Relaxed surfaces of GaN2Ta (R3m)

Miller indices refer to the conventional cell with roughly a = 3.1 Å, c = 15.8 Å. A slab's termination, or an adsorbate's site, needn't be the most stable one. Unless it was free, the lattice is the bulk crystal's, which may come from another functional.

A (0001) slab (3 Ga, 6 N and 3 Ta atoms), relaxed in r2SCAN with the first 6 atoms held:
12
Lattice="3.0344 0 0 -1.5172 2.6278 0 0 0 30.5796" pbc="T T F"
N 0 0 12.049
Ga 0 1.752 12.99
N 0 1.752 14.827
Ta 0 0 16.042
N 0 1.752 17.589
Ga 1.517 0.876 18.531
Ga 0 0 7.389
N 0 0 9.34
Ta 1.517 0.876 10.481
N 1.517 0.876 20.358
Ta 0 1.752 21.702
N 1.517 0.876 22.693

A (0001) slab (3 Ga, 6 N and 3 Ta atoms), relaxed in r2SCAN with the first 4 atoms held:
12
Lattice="3.0344 0 0 -1.5172 2.6278 0 0 0 29.6846" pbc="T T F"
N 0 1.752 12.99
Ta 0 0 14.206
N 0 1.752 15.753
Ga 1.517 0.876 16.694
N 0 0 7.539
Ta 1.517 0.876 8.496
N 0 0 10.212
Ga 0 1.752 11.142
N 1.517 0.876 18.523
Ta 0 1.752 19.758
N 1.517 0.876 21.051
Ga 0 0 22.518

A (01-15) slab (14 Ga, 28 N and 14 Ta atoms), relaxed in r2SCAN with the first 22 atoms held:
56
Lattice="6.0688 0 0 1.5172 7.0624 0 0 0 29.3306" pbc="T T F"
N 1.517 2.044 12.363
N 4.552 2.044 12.363
N 1.517 5.31 12.712
N 4.552 5.31 12.712
Ta 3.034 6.806 12.778
Ta 6.069 6.806 12.778
Ga 3.034 2.239 13.635
Ga 6.069 2.239 13.635
N 3.034 0.414 14.425
N 6.069 0.414 14.425
N 3.034 3.68 14.773
N 6.069 3.68 14.773
Ta 1.517 5.177 14.84
Ta 4.552 5.177 14.84
Ga 1.517 0.61 15.696
Ga 4.552 0.61 15.696
N 3.034 5.847 16.486
N 6.069 5.847 16.486
N 1.517 2.05 16.835
N 4.552 2.05 16.835
Ta 3.034 3.547 16.901
Ta 6.069 3.547 16.901
Ga 1.519 5.821 6.5
N 4.552 4.958 8.332
N 1.517 5.07 8.31
N 3.028 1.802 8.439
N 6.075 1.79 8.43
Ta 1.516 2.917 8.785
Ta 4.553 2.947 8.794
Ga 3.077 5.624 9.271
Ga 6.026 5.63 9.267
N 3.027 3.629 10.383
N 6.076 3.622 10.381
N 3.035 6.947 10.61
N 6.068 6.948 10.612
Ta 6.067 1.35 10.744
Ta 3.036 1.355 10.746
Ga 1.517 3.917 11.554
Ga 4.552 3.915 11.551
Ga 1.496 5.874 17.823
Ga 4.574 5.915 17.825
N 1.607 4.081 18.479
N 4.465 4.11 18.457
N 6.016 0.357 18.848
N 3.086 0.404 18.858
Ta 1.476 1.977 18.911
Ta 4.578 1.962 18.923
Ga 3.117 4.203 19.993
N 6.027 2.183 20.513
N 3.028 2.332 20.468
N 3.077 5.871 20.83
Ta 0.086 0.157 20.861
Ta 2.954 0.209 20.868
N 6.059 6.555 21.598
Ga 5.541 3.662 21.887
Ga 1.678 2.328 22.124

A (0 1 -1 11) slab (8 Ga, 16 N and 8 Ta atoms), relaxed in r2SCAN with the first 12 atoms held:
32
Lattice="3.0344 0 0 1.5172 11.1147 0 0 0 25.1541" pbc="T T F"
Ta 3.034 8.881 10.687
Ga 1.517 2.044 11.097
N 1.517 0.056 11.155
N 3.034 5.238 11.38
Ta 1.517 6.603 11.997
Ga 1.517 10.881 12.407
N 1.517 8.893 12.464
N 1.517 2.96 12.69
Ta 3.034 4.325 13.306
Ga 3.034 8.603 13.717
N 3.034 6.615 13.774
N 3.034 0.682 14
N 3.034 1.324 7.495
Ga 1.517 8.176 8.083
Ta 1.517 2.286 8.24
N 1.517 4.291 8.584
N 3.034 9.701 8.789
Ta 3.034 0.018 9.293
Ga 3.034 4.751 9.551
N 3.034 2.117 9.914
N 1.517 7.585 10.112
Ta 1.517 2.131 14.644
N 1.517 4.274 14.805
Ga 1.517 6.1 15.162
N 3.034 9.585 15.243
Ta 1.517 10.967 15.984
N 3.035 1.9 16.108
N 1.517 7.339 16.591
Ta 3.035 8.589 16.941
N 3.035 10.518 17.515
Ga 3.035 2.978 17.726
Ga 1.519 0.758 18.88
